Relaxed crystal structures

Ba15EuNi16O32 (Pmm2), relaxed in r2SCAN+U:
{"group": "Pmm2", "cell": {"a": 9.489, "b": 11.429, "c": 9.184}, "sites": [["Eu", "1a", 0, 0, 0.3516], ["Ba", "1b", 0, 0.5, 0.3459], ["Ba", "1c", 0.5, 0, 0.3426], ["Ba", "1d", 0.5, 0.5, 0.3455], ["Ba", "2g", 0, 0.2459, 0.8468], ["Ba", "2h", 0.5, 0.2515, 0.8458], ["Ba", "2e", 0.2516, 0, 0.6544], ["Ba", "2f", 0.2484, 0.5, 0.6544], ["Ba", "4i", 0.2483, 0.2498, 0.1558], ["Ni", "2e", 0.1237, 0, 0.0122], ["Ni", "2e", 0.3736, 0, -0.002], ["Ni", "2f", 0.125, 0.5, -0.0015], ["Ni", "2f", 0.375, 0.5, -0.0001], ["Ni", "4i", 0.1248, 0.2476, 0.4979], ["Ni", "4i", 0.3747, 0.2486, 0.4994], ["O", "2g", 0, 0.1089, 0.1003], ["O", "2g", 0, 0.3898, 0.079], ["O", "2g", 0, 0.1344, 0.5717], ["O", "2g", 0, 0.3567, 0.5822], ["O", "2h", 0.5, 0.1097, 0.0765], ["O", "2h", 0.5, 0.3901, 0.0809], ["O", "2h", 0.5, 0.1387, 0.58], ["O", "2h", 0.5, 0.3587, 0.5796], ["O", "4i", 0.2445, 0.1096, 0.9224], ["O", "4i", 0.2503, 0.3898, 0.9185], ["O", "4i", 0.2489, 0.1377, 0.4171], ["O", "4i", 0.2495, 0.3592, 0.4199]]}

KBa14GdNi16O32 (Pm), relaxed in r2SCAN+U:
{"group": "Pm", "cell": {"a": 9.579, "b": 11.435, "c": 9.114, "beta": 90.57}, "sites": [["Gd", "1a", 0.0649, 0, 0.3622], ["K", "1a", 0.2806, 0, 0.6691], ["Ba", "1a", 0.7612, 0, 0.6489], ["Ba", "1a", 0.5071, 0, 0.3453], ["Ba", "1b", 0.0007, 0.5, 0.3442], ["Ba", "1b", 0.5126, 0.5, 0.3456], ["Ba", "1b", 0.2549, 0.5, 0.6507], ["Ba", "1b", 0.7627, 0.5, 0.6584], ["Ba", "2c", 0.015, 0.2386, 0.8459], ["Ba", "2c", 0.4983, 0.2502, 0.8439], ["Ba", "2c", 0.2576, 0.2573, 0.1565], ["Ba", "2c", 0.7573, 0.2483, 0.1553], ["Ni", "1a", 0.1484, 0, 0.0292], ["Ni", "1a", 0.397, 0, 1.0016], ["Ni", "1a", 0.6545, 0, 0.9963], ["Ni", "1a", 0.9035, 0, 0.0282], ["Ni", "1b", 0.1247, 0.5, 0.9929], ["Ni", "1b", 0.3743, 0.5, -0.0027], ["Ni", "1b", 0.6238, 0.5, 0], ["Ni", "1b", 0.8744, 0.5, 0.9968], ["Ni", "2c", 0.1165, 0.2447, 0.4927], ["Ni", "2c", 0.3663, 0.2467, 0.4995], ["Ni", "2c", 0.6159, 0.252, 0.5001], ["Ni", "2c", 0.8659, 0.2467, 0.4932], ["O", "2c", 0.0266, 0.1074, 0.1243], ["O", "2c", 0.0019, 0.3897, 0.073], ["O", "2c", -0.0089, 0.1292, 0.5527], ["O", "2c", -0.0052, 0.3518, 0.5802], ["O", "2c", 0.5278, 0.1091, 0.0723], ["O", "2c", 0.4985, 0.3905, 0.0794], ["O", "2c", 0.496, 0.1414, 0.5781], ["O", "2c", 0.4874, 0.3593, 0.5785], ["O", "2c", 0.2632, 0.1093, 0.9355], ["O", "2c", 0.2498, 0.3897, 0.9146], ["O", "2c", 0.2401, 0.1329, 0.4125], ["O", "2c", 0.2396, 0.3569, 0.4211], ["O", "2c", 0.7879, 0.1082, 0.9276], ["O", "2c", 0.7471, 0.3901, 0.9203], ["O", "2c", 0.7348, 0.1422, 0.4182], ["O", "2c", 0.7429, 0.362, 0.4219]]}

LiBa15GdNi15O32 (P1), relaxed in r2SCAN+U:
{"group": "P1", "cell": {"a": 9.46, "b": 11.478, "c": 9.161, "alpha": 90.17, "beta": 90.41, "gamma": 90.11}, "sites": [["Gd", "1a", 0.0587, 0.0111, 0.3572], ["Li", "1a", 0.1173, 0.2516, 0.4939], ["Ba", "1a", 0.2744, 0.0015, 0.66], ["Ba", "1a", 0.7633, 0.0011, 0.6491], ["Ba", "1a", 0.5093, 0.0014, 0.34], ["Ba", "1a", 0.0102, 0.4949, 0.3464], ["Ba", "1a", 0.5015, 0.4967, 0.3471], ["Ba", "1a", 0.2509, 0.4957, 0.6475], ["Ba", "1a", 0.7607, 0.4988, 0.6551], ["Ba", "1a", 0.0033, 0.2459, 0.8419], ["Ba", "1a", 0.006, 0.7552, 0.8465], ["Ba", "1a", 0.5064, 0.2539, 0.8431], ["Ba", "1a", 0.5098, 0.7449, 0.8472], ["Ba", "1a", 0.2592, 0.2553, 0.1514], ["Ba", "1a", 0.2553, 0.7462, 0.1506], ["Ba", "1a", 0.7574, 0.25, 0.1583], ["Ba", "1a", 0.7592, 0.7503, 0.1588], ["Ni", "1a", 0.1386, 0.0004, 0.0192], ["Ni", "1a", 0.3875, 0, 0.9958], ["Ni", "1a", 0.6433, 0, 0.9964], ["Ni", "1a", 0.8932, 0.0002, 0.0249], ["Ni", "1a", 0.1293, 0.4999, 0.9926], ["Ni", "1a", 0.3787, 0.5001, 0.9955], ["Ni", "1a", 0.6287, 0.5001, 0.0019], ["Ni", "1a", 0.8793, 0.5, 0.9986], ["Ni", "1a", 0.1194, 0.7568, 0.4885], ["Ni", "1a", 0.3601, 0.2459, 0.4894], ["Ni", "1a", 0.3668, 0.7506, 0.5006], ["Ni", "1a", 0.6149, 0.2488, 0.5003], ["Ni", "1a", 0.6138, 0.7486, 0.5039], ["Ni", "1a", 0.8725, 0.2462, 0.4982], ["Ni", "1a", 0.8669, 0.7547, 0.4948], ["O", "1a", 0.0186, 0.1074, 0.1206], ["O", "1a", 0.018, 0.8928, 0.1154], ["O", "1a", 0.0058, 0.3899, 0.0753], ["O", "1a", 0.0067, 0.6101, 0.0762], ["O", "1a", 0.9925, 0.1246, 0.5569], ["O", "1a", 0.9957, 0.8708, 0.5554], ["O", "1a", 0.9887, 0.3579, 0.5916], ["O", "1a", 0.9977, 0.6506, 0.5782], ["O", "1a", 0.5157, 0.1095, 0.0716], ["O", "1a", 0.5149, 0.8913, 0.0734], ["O", "1a", 0.5029, 0.3905, 0.0791], ["O", "1a", 0.5027, 0.609, 0.0825], ["O", "1a", 0.4877, 0.1389, 0.5772], ["O", "1a", 0.4973, 0.8626, 0.5896], ["O", "1a", 0.4833, 0.3548, 0.5766], ["O", "1a", 0.4985, 0.6346, 0.5894], ["O", "1a", 0.2554, 0.1088, 0.9217], ["O", "1a", 0.254, 0.8911, 0.9222], ["O", "1a", 0.2543, 0.3903, 0.9107], ["O", "1a", 0.254, 0.6098, 0.912], ["O", "1a", 0.247, 0.1269, 0.3977], ["O", "1a", 0.233, 0.872, 0.4018], ["O", "1a", 0.2491, 0.3622, 0.4041], ["O", "1a", 0.2355, 0.6411, 0.4094], ["O", "1a", 0.7756, 0.1088, 0.927], ["O", "1a", 0.776, 0.8911, 0.9269], ["O", "1a", 0.7519, 0.39, 0.92], ["O", "1a", 0.7534, 0.6105, 0.921], ["O", "1a", 0.7389, 0.1409, 0.4185], ["O", "1a", 0.7334, 0.8579, 0.4196], ["O", "1a", 0.7429, 0.3581, 0.4249], ["O", "1a", 0.7415, 0.6416, 0.4238]]}

Ba15EuNi16O32 (Pm), relaxed in r2SCAN+U:
{"group": "Pm", "cell": {"a": 9.527, "b": 11.445, "c": 9.168, "beta": 90.3}, "sites": [["Eu", "1a", 0.0388, 0, 0.3501], ["Ba", "1a", 0.2652, 0, 0.658], ["Ba", "1a", 0.7625, 0, 0.6509], ["Ba", "1a", 0.5108, 0, 0.3428], ["Ba", "1b", 0.0036, 0.5, 0.3453], ["Ba", "1b", 0.5053, 0.5, 0.3456], ["Ba", "1b", 0.2531, 0.5, 0.6533], ["Ba", "1b", 0.7571, 0.5, 0.6554], ["Ba", "2c", 0.0038, 0.2457, 0.8463], ["Ba", "2c", 0.5051, 0.2516, 0.8457], ["Ba", "2c", 0.2539, 0.2518, 0.1541], ["Ba", "2c", 0.7572, 0.2482, 0.1571], ["Ni", "1a", 0.1348, 0, 0.0112], ["Ni", "1a", 0.3845, 0, 0.9988], ["Ni", "1a", 0.6375, 0, 0.997], ["Ni", "1a", 0.8875, 0, 0.0127], ["Ni", "1b", 0.1257, 0.5, 0.9972], ["Ni", "1b", 0.3754, 0.5, 0.999], ["Ni", "1b", 0.6255, 0.5, 0.0007], ["Ni", "1b", 0.8756, 0.5, 0.999], ["Ni", "2c", 0.1168, 0.2473, 0.496], ["Ni", "2c", 0.3662, 0.2486, 0.4988], ["Ni", "2c", 0.616, 0.2502, 0.5009], ["Ni", "2c", 0.8668, 0.2478, 0.4978], ["O", "2c", 0.0122, 0.1088, 0.0998], ["O", "2c", 0.0015, 0.3899, 0.0779], ["O", "2c", 0.993, 0.1342, 0.5678], ["O", "2c", 0.9934, 0.356, 0.5809], ["O", "2c", 0.5115, 0.1095, 0.0759], ["O", "2c", 0.5003, 0.3904, 0.0803], ["O", "2c", 0.4917, 0.1397, 0.5801], ["O", "2c", 0.4898, 0.3593, 0.5799], ["O", "2c", 0.2555, 0.1097, 0.9225], ["O", "2c", 0.2504, 0.39, 0.9176], ["O", "2c", 0.2406, 0.1365, 0.4154], ["O", "2c", 0.241, 0.3587, 0.4187], ["O", "2c", 0.7662, 0.1095, 0.9226], ["O", "2c", 0.7499, 0.3899, 0.9202], ["O", "2c", 0.7384, 0.1406, 0.4197], ["O", "2c", 0.7418, 0.3601, 0.4216]]}

Ba15EuNi16O32 (Pm), relaxed in HSEsol:
{"group": "Pm", "cell": {"a": 9.773, "b": 11.464, "c": 8.923, "beta": 90.04}, "sites": [["Eu", "1a", 0.0262, 0, 0.3479], ["Ba", "1a", 0.2556, 0, 0.6577], ["Ba", "1a", 0.7576, 0, 0.6511], ["Ba", "1a", 0.503, 0, 0.344], ["Ba", "1b", 0.0041, 0.5, 0.3445], ["Ba", "1b", 0.5053, 0.5, 0.3451], ["Ba", "1b", 0.2532, 0.5, 0.6543], ["Ba", "1b", 0.7573, 0.5, 0.6554], ["Ba", "2c", -0.0281, 0.247, 0.8456], ["Ba", "2c", 0.4708, 0.2506, 0.8451], ["Ba", "2c", 0.2215, 0.251, 0.1555], ["Ba", "2c", 0.7227, 0.2486, 0.1561], ["Ni", "1a", 0.1413, 0, 0.0068], ["Ni", "1a", 0.3915, 0, 1.0006], ["Ni", "1a", 0.6436, 0, 0.997], ["Ni", "1a", 0.8933, 0, 0.0105], ["Ni", "1b", 0.143, 0.5, 0.9973], ["Ni", "1b", 0.3932, 0.5, 1.0009], ["Ni", "1b", 0.6433, 0.5, -0.0014], ["Ni", "1b", 0.8931, 0.5, 0.9998], ["Ni", "2c", 0.082, 0.2475, 0.4974], ["Ni", "2c", 0.3313, 0.2491, 0.4982], ["Ni", "2c", 0.5808, 0.2502, 0.5022], ["Ni", "2c", 0.8316, 0.248, 0.4967], ["O", "2c", 0.0179, 0.1067, 0.0867], ["O", "2c", 0.0186, 0.3923, 0.0709], ["O", "2c", 0.9573, 0.1377, 0.5616], ["O", "2c", 0.9573, 0.3542, 0.5726], ["O", "2c", 0.5183, 0.1073, 0.0701], ["O", "2c", 0.5189, 0.3926, 0.0727], ["O", "2c", 0.4554, 0.1423, 0.5734], ["O", "2c", 0.4542, 0.3573, 0.5728], ["O", "2c", 0.2648, 0.1074, 0.9293], ["O", "2c", 0.2687, 0.3926, 0.9263], ["O", "2c", 0.2071, 0.1398, 0.4239], ["O", "2c", 0.2059, 0.3566, 0.4264], ["O", "2c", 0.7715, 0.1071, 0.9291], ["O", "2c", 0.7688, 0.3921, 0.9266], ["O", "2c", 0.703, 0.1428, 0.4273], ["O", "2c", 0.7062, 0.3574, 0.429]]}

NaBa14GdNi16O32 (Pm), relaxed in r2SCAN+U:
{"group": "Pm", "cell": {"a": 9.615, "b": 11.443, "c": 9.05, "beta": 90.18}, "sites": [["Gd", "1a", 0.0684, 0, 0.3656], ["Na", "1a", 0.3174, 0, 0.6716], ["Ba", "1a", 0.7634, 0, 0.6505], ["Ba", "1a", 0.5094, 0, 0.3446], ["Ba", "1b", 0.0045, 0.5, 0.3419], ["Ba", "1b", 0.5134, 0.5, 0.3471], ["Ba", "1b", 0.2553, 0.5, 0.6506], ["Ba", "1b", 0.7672, 0.5, 0.6585], ["Ba", "2c", 0.0219, 0.2356, 0.8434], ["Ba", "2c", 0.4998, 0.2522, 0.8435], ["Ba", "2c", 0.2613, 0.2542, 0.1558], ["Ba", "2c", 0.759, 0.2491, 0.1545], ["Ni", "1a", 0.1559, 0, 0.0207], ["Ni", "1a", 0.403, 0, 0.9939], ["Ni", "1a", 0.6602, 0, 0.9972], ["Ni", "1a", 0.9108, 0, 0.0286], ["Ni", "1b", 0.1221, 0.5, 0.9925], ["Ni", "1b", 0.3716, 0.5, 0.9993], ["Ni", "1b", 0.6206, 0.5, 0.0012], ["Ni", "1b", 0.8714, 0.5, 0.9961], ["Ni", "2c", 0.1141, 0.2442, 0.4922], ["Ni", "2c", 0.3634, 0.2453, 0.5019], ["Ni", "2c", 0.6123, 0.2509, 0.5012], ["Ni", "2c", 0.8627, 0.2467, 0.4927], ["O", "2c", 0.0357, 0.1071, 0.1206], ["O", "2c", -0.0015, 0.3895, 0.0709], ["O", "2c", 0.9872, 0.1297, 0.5514], ["O", "2c", 0.9919, 0.3519, 0.5778], ["O", "2c", 0.531, 0.1088, 0.0701], ["O", "2c", 0.4951, 0.3906, 0.0813], ["O", "2c", 0.4915, 0.1395, 0.5807], ["O", "2c", 0.4835, 0.3583, 0.5788], ["O", "2c", 0.2707, 0.1085, 0.9229], ["O", "2c", 0.2484, 0.3896, 0.916], ["O", "2c", 0.2401, 0.1311, 0.4183], ["O", "2c", 0.2384, 0.3553, 0.4205], ["O", "2c", 0.7946, 0.1077, 0.9298], ["O", "2c", 0.7436, 0.3905, 0.9208], ["O", "2c", 0.7319, 0.1419, 0.4191], ["O", "2c", 0.7389, 0.3611, 0.4232]]}

CsBa14GdNi16O32 (Pm), relaxed in r2SCAN+U:
{"group": "Pm", "cell": {"a": 9.524, "b": 11.464, "c": 9.228, "beta": 90.52}, "sites": [["Gd", "1a", 0.064, 0, 0.364], ["Cs", "1a", 0.2621, 0, 0.6811], ["Ba", "1a", 0.7584, 0, 0.6443], ["Ba", "1a", 0.5048, 0, 0.3479], ["Ba", "1b", -0.0039, 0.5, 0.3482], ["Ba", "1b", 0.5102, 0.5, 0.3443], ["Ba", "1b", 0.2562, 0.5, 0.653], ["Ba", "1b", 0.7537, 0.5, 0.6565], ["Ba", "2c", 0.0045, 0.2447, 0.8457], ["Ba", "2c", 0.5052, 0.2493, 0.8465], ["Ba", "2c", 0.25, 0.2636, 0.1602], ["Ba", "2c", 0.7586, 0.2476, 0.1561], ["Ni", "1a", 0.1386, 0, 0.0478], ["Ni", "1a", 0.3932, 0, 0.0171], ["Ni", "1a", 0.6525, 0, 0.9929], ["Ni", "1a", 0.8962, 0, 0.0263], ["Ni", "1b", 0.1255, 0.5, 0.9932], ["Ni", "1b", 0.3756, 0.5, 0.9956], ["Ni", "1b", 0.6256, 0.5, -0.0011], ["Ni", "1b", 0.8756, 0.5, 0.9967], ["Ni", "2c", 0.1177, 0.2466, 0.4938], ["Ni", "2c", 0.3686, 0.249, 0.4999], ["Ni", "2c", 0.6181, 0.2536, 0.4982], ["Ni", "2c", 0.867, 0.2477, 0.4919], ["O", "2c", 0.0213, 0.1102, 0.1412], ["O", "2c", 0.0022, 0.3902, 0.0745], ["O", "2c", 0.991, 0.1309, 0.5529], ["O", "2c", 0.9945, 0.3524, 0.5822], ["O", "2c", 0.5298, 0.1083, 0.0754], ["O", "2c", 0.5003, 0.3909, 0.0777], ["O", "2c", 0.4998, 0.1435, 0.5771], ["O", "2c", 0.4915, 0.3607, 0.5803], ["O", "2c", 0.2561, 0.1085, 0.9612], ["O", "2c", 0.25, 0.3899, 0.9142], ["O", "2c", 0.2417, 0.1373, 0.4085], ["O", "2c", 0.241, 0.3597, 0.4248], ["O", "2c", 0.7753, 0.1128, 0.9142], ["O", "2c", 0.7497, 0.39, 0.9188], ["O", "2c", 0.7362, 0.1437, 0.4149], ["O", "2c", 0.745, 0.3636, 0.4188]]}

Ba16Ni15MnO32 (P2/m), relaxed in r2SCAN+U:
{"group": "P2/m", "cell": {"a": 9.52, "b": 11.475, "c": 9.238, "beta": 90.04}, "sites": [["Mn", "1a", 0, 0, 0], ["Ni", "1d", 0.5, 0, 0], ["Ni", "2m", 0.2519, 0, 0.0022], ["Ni", "1b", 0, 0.5, 0], ["Ni", "1e", 0.5, 0.5, 0], ["Ni", "2n", 0.25, 0.5, -0.0002], ["Ni", "2k", 0, 0.2505, 0.5], ["Ni", "2l", 0.5, 0.2501, 0.5], ["Ni", "4o", 0.2501, 0.2504, 0.5006], ["Ba", "2m", 0.8737, 0, 0.3469], ["Ba", "2m", 0.3737, 0, 0.3458], ["Ba", "2n", 0.8743, 0.5, 0.3456], ["Ba", "2n", 0.3762, 0.5, 0.3457], ["Ba", "4o", 0.8732, 0.2521, 0.8442], ["Ba", "4o", 0.3749, 0.2497, 0.8456], ["O", "4o", 0.8719, 0.1112, 0.0798], ["O", "4o", 0.8752, 0.3904, 0.0801], ["O", "4o", 0.8749, 0.1409, 0.5793], ["O", "4o", 0.8747, 0.3602, 0.5796], ["O", "4o", 0.3766, 0.1098, 0.0815], ["O", "4o", 0.375, 0.3904, 0.0801], ["O", "4o", 0.3751, 0.1405, 0.5802], ["O", "4o", 0.3755, 0.3599, 0.5805]]}
